Relaxed structures from a DFT study of the reaction Zn (adatom) + In (top layer) → Zn (top layer) + In (adatom) (an adatom's exchange into the top layer) on clean InN(11-20)

They can include metastable forms and reference structures, such as a clean host or a free molecule. Learned potentials proposed many of the starting structures, and made any amorphous part.

A slab (H16In40N40Zn), relaxed in r2SCAN+rVV10 with the first 32 atoms held:
97
Lattice="12.2549 0 0 0 11.4112 0 0 0 22.5" pbc="T T F"
H 4.277 2.294 6
H 10.405 2.294 6
H 1.85 5.147 6
H 7.978 5.147 6
H 4.277 8 6
H 10.405 8 6
H 1.85 10.852 6
H 7.978 10.852 6
H 1.5 2.487 6.607
H 7.627 2.487 6.607
H 4.628 5.34 6.607
H 10.755 5.34 6.607
H 1.5 8.193 6.607
H 7.627 8.193 6.607
H 4.628 11.046 6.607
H 10.755 11.046 6.607
In 1.021 0 7.436
In 7.149 0 7.436
N 1.021 2.165 7.436
N 7.149 2.165 7.436
In 5.106 2.853 7.436
In 11.234 2.853 7.436
N 5.106 5.018 7.436
N 11.234 5.018 7.436
In 1.021 5.706 7.436
In 7.149 5.706 7.436
N 1.021 7.87 7.436
N 7.149 7.87 7.436
In 5.106 8.558 7.436
In 11.234 8.558 7.436
N 5.106 10.723 7.436
N 11.234 10.723 7.436
In 4.059 0.039 9.195
In 10.175 0.039 9.181
N 4.113 2.202 9.233
N 10.237 2.2 9.232
In 2.071 2.894 9.198
In 8.192 2.891 9.2
N 2.014 5.053 9.234
N 8.137 5.053 9.234
In 4.055 5.743 9.197
In 10.18 5.744 9.194
N 4.117 7.906 9.229
N 10.235 7.906 9.22
In 2.075 8.593 9.19
In 8.196 8.596 9.198
N 2.02 10.758 9.224
N 8.133 10.762 9.243
N 1.055 7.905 10.949
N 11.228 10.758 10.938
In 7.112 0.046 10.995
In 1.013 0.059 10.963
N 1.047 2.223 10.978
N 7.166 2.214 10.974
In 5.115 2.902 10.986
In 11.252 2.909 10.974
N 5.07 5.068 10.978
N 11.205 5.069 10.967
In 1.005 5.739 10.992
In 7.121 5.752 10.981
N 7.169 7.921 10.969
In 5.121 8.603 10.98
In 11.261 8.58 10.97
N 5.067 10.774 10.978
In 10.184 0.033 12.684
N 10.236 7.926 12.747
N 2.021 10.753 12.746
In 4.052 0.047 12.797
N 4.08 2.209 12.775
N 10.22 2.183 12.759
In 2.045 2.889 12.822
In 8.19 2.894 12.787
N 2.004 5.055 12.807
N 8.164 5.056 12.761
In 4.041 5.745 12.798
In 10.189 5.776 12.785
N 4.093 7.905 12.761
In 2.053 8.59 12.779
In 8.215 8.594 12.775
N 8.152 10.764 12.787
Zn 11.468 8.663 14.079
In 0.813 0.07 14.325
In 5.289 3.046 14.332
In 11.433 3.039 14.31
In 6.977 5.894 14.332
In 0.791 5.993 14.347
In 5.295 8.731 14.323
In 6.95 0.171 14.409
N 1.018 2.109 14.546
N 7.186 2.223 14.549
N 11.192 5.058 14.532
N 0.97 8.034 14.506
N 11.151 10.598 14.481
N 5.072 5.085 14.551
N 7.212 7.939 14.555
N 5.046 10.766 14.551
In 9.526 10.675 15.843
